Relaxed crystal structures

Ti2MnCo2Sb3 (P3m1), relaxed in r2SCAN:
{"group": "P3m1", "cell": {"a": 4.124, "c": 9.989}, "sites": [["Mn", "1a", 0, 0, 0.99], ["Sb", "1c", "2/3", "1/3", 0.1655], ["Co", "1a", 0, 0, 0.2518], ["Ti", "1b", "1/3", "2/3", 0.3355], ["Sb", "1a", 0, 0, 0.505], ["Co", "1b", "1/3", "2/3", 0.5874], ["Ti", "1c", "2/3", "1/3", 0.6783], ["Sb", "1b", "1/3", "2/3", 0.8422]]}

Sc3Mn2Co4Sb5 (P-4), relaxed in r2SCAN:
{"group": "P-4", "cell": {"a": 9.456, "c": 6.003}, "sites": [["Sc", "1a", 0, 0, 0], ["Mn", "4h", 0.4037, 0.1932, -0.0184], ["Sb", "1c", 0.5, 0.5, 0], ["Sb", "4h", 0.0994, 0.3001, -0.0096], ["Sc", "1d", 0.5, 0.5, 0.5], ["Sc", "4h", 0.0937, 0.3089, 0.4916], ["Sb", "1b", 0, 0, 0.5], ["Sb", "4h", 0.3962, 0.2081, 0.4951], ["Co", "4h", 0.2049, 0.108, 0.2431], ["Co", "4h", 0.5973, 0.2995, 0.2388]]}

Ti2MnCo2Sb3 (P31), relaxed in r2SCAN:
{"group": "P3_1", "cell": {"a": 7.12, "c": 10.085}, "sites": [["Mn", "3a", 0.2138, 0.1008, 0], ["Ti", "3a", 0.5623, 0.7751, -0.008], ["Ti", "3a", 0.8864, 0.4512, -0.0069], ["Co", "3a", 0.5478, 0.7723, 0.2433], ["Co", "3a", 0.8878, 0.4498, 0.2416], ["Sb", "3a", 0.217, 0.1058, 0.4925], ["Sb", "3a", 0.5598, 0.7771, 0.493], ["Sb", "3a", 0.8894, 0.4448, 0.4926]]}

Y2Co3Al (R32), relaxed in r2SCAN:
{"group": "R32", "cell": {"a": 9.038, "c": 25.665}, "sites": [["Y", "6c", 0, 0, 0.0614], ["Y", "6c", 0, 0, 0.3979], ["Y", "6c", 0, 0, 0.2693], ["Y", "18f", 0.6589, 0.0101, 0.4366], ["Co", "18f", 0.3336, 0.1526, 0], ["Co", "18f", 0.3319, 0.0001, 0.0797], ["Co", "18f", 0.5144, 0.1754, 0.5023], ["Al", "9d", 0.5138, 0, 0], ["Al", "9e", 0.1967, 0, 0.5]]}

YMgCo3Si (R3), relaxed in r2SCAN:
{"group": "R3", "cell": {"a": 8.67, "c": 24.451}, "sites": [["Y", "3a", 0, 0, 0.0589], ["Y", "3a", 0, 0, 0.4006], ["Y", "3a", 0, 0, 0.7284], ["Y", "9b", 0.6605, 0.0005, 0.5616], ["Mg", "3a", 0, 0, 0.9353], ["Mg", "3a", 0, 0, 0.27], ["Mg", "3a", 0, 0, 0.6017], ["Mg", "9b", 0.6606, 0.0025, 0.436], ["Co", "9b", 0.3354, 0.1758, -0.0007], ["Co", "9b", 0.1602, 0.8224, -0.0006], ["Co", "9b", 0.3301, 0.0008, 0.0808], ["Co", "9b", 0.3346, 0.0067, 0.9207], ["Co", "9b", 0.5111, 0.1721, 0.4985], ["Co", "9b", 0.3384, 0.827, 0.4977], ["Si", "9b", 0.4878, -0.0054, -0.0003], ["Si", "9b", 0.1996, -0.0014, 0.5002]]}

Y2Co3Al (P3121), relaxed in r2SCAN:
{"group": "P3_121", "cell": {"a": 5.235, "c": 12.647}, "sites": [["Y", "6c", 0.3407, -0.0051, 0.7057], ["Co", "3a", 0.3355, 0, "1/3"], ["Co", "6c", 0.3377, 0.4994, 0.8334], ["Al", "3b", 0.8422, 0, "5/6"]]}

MgCo2Sn (I4/mmm), relaxed in r2SCAN:
{"group": "I4/mmm", "cell": {"a": 4.358, "c": 6.03}, "sites": [["Sn", "2a", 0, 0, 0], ["Mg", "2b", 0, 0, 0.5], ["Co", "4d", 0, 0.5, 0.25]]}

Sc2Co3Al (R32), relaxed in r2SCAN:
{"group": "R32", "cell": {"a": 8.627, "c": 24.456}, "sites": [["Sc", "6c", 0, 0, 0.0628], ["Sc", "6c", 0, 0, 0.3947], ["Sc", "6c", 0, 0, 0.2681], ["Sc", "18f", 0.6603, 0.0051, 0.4366], ["Co", "18f", 0.3283, 0.1635, 0.0005], ["Co", "18f", 0.3285, 0.0041, 0.082], ["Co", "18f", 0.5101, 0.1712, 0.5013], ["Al", "9d", 0.5027, 0, 0], ["Al", "9e", 0.1807, 0, 0.5]]}
